Relaxed point defects in Co (P63/mmc)

Each is one defect in a periodic cell, named by the atoms that it adds and removes. Nearby atoms may have rearranged, and its site needn't be the most stable one. Unless it was free, the lattice is the bulk crystal's, which may come from another functional.

One Co vacancy (Co63, net moment 111.5 μB), relaxed in r2SCAN:
63
Lattice="0 -8.5601 4.0178 -4.9422 -8.5601 -4.0178 0 -17.1203 -8.0357" pbc="T T T"
Co -3.727 -24.952 -9.07
Co -2.465 -22.827 -9.012
Co -3.706 -20.69 -9.041
Co -3.715 -22.118 -7.057
Co -3.726 -30.702 -7.03
Co -3.709 -26.393 -7.048
Co -2.47 -24.264 -7.031
Co -1.227 -22.115 -7.005
Co -2.466 -19.971 -7.031
Co -3.707 -17.832 -7.032
Co -1.225 -17.795 -7.03
Co -2.432 -15.696 -7.03
Co -2.475 -22.827 -5.05
Co -1.215 -16.392 -5.053
Co 0 -14.298 -5.076
Co -2.473 -27.106 -5.024
Co -3.702 -24.964 -5.017
Co -1.214 -24.953 -4.992
Co 0 -22.856 -4.972
Co -3.706 -20.692 -5.031
Co -1.234 -20.688 -5.018
Co -2.472 -18.547 -5.022
Co 0 -18.55 -5.012
Co -3.703 -16.404 -5.03
Co -2.477 -14.267 -4.995
Co -3.708 -12.129 -5.019
Co -1.236 -12.13 -5.023
Co -3.7 -22.118 -3.013
Co -1.216 -22.141 -3.012
Co -2.474 -19.973 -3.012
Co 0 -19.981 -3.004
Co -3.708 -17.83 -2.994
Co -1.233 -17.832 -3.03
Co -2.472 -15.704 -3.013
Co 0 -15.697 -2.963
Co -3.715 -13.555 -2.987
Co -1.228 -13.558 -3.039
Co -2.476 -11.411 -3.013
Co 0 -11.405 -3.014
Co -1.235 -9.272 -3.014
Co -3.717 -9.235 -3.012
Co -2.51 -7.136 -3.012
Co 0 -7.134 -3.013
Co -2.469 -18.546 -1.006
Co 0 -18.544 -1.014
Co -3.729 -16.393 -0.974
Co -1.24 -16.404 -0.999
Co -2.467 -14.267 -1.033
Co 0 -14.262 -0.987
Co -3.708 -12.128 -1
Co -1.236 -12.132 -1.013
Co -2.47 -9.986 -1.004
Co 0 -9.983 -0.997
Co -1.239 -7.844 -1.012
Co 0 -5.7 -1.021
Co -1.234 -3.569 -1.001
Co -1.242 -13.558 1.005
Co -2.468 -11.413 1.006
Co 0 -11.424 0.996
Co -1.234 -9.27 1.024
Co 0 -7.134 0.956
Co 0 -2.841 1.008
Co 0 -9.99 3.003
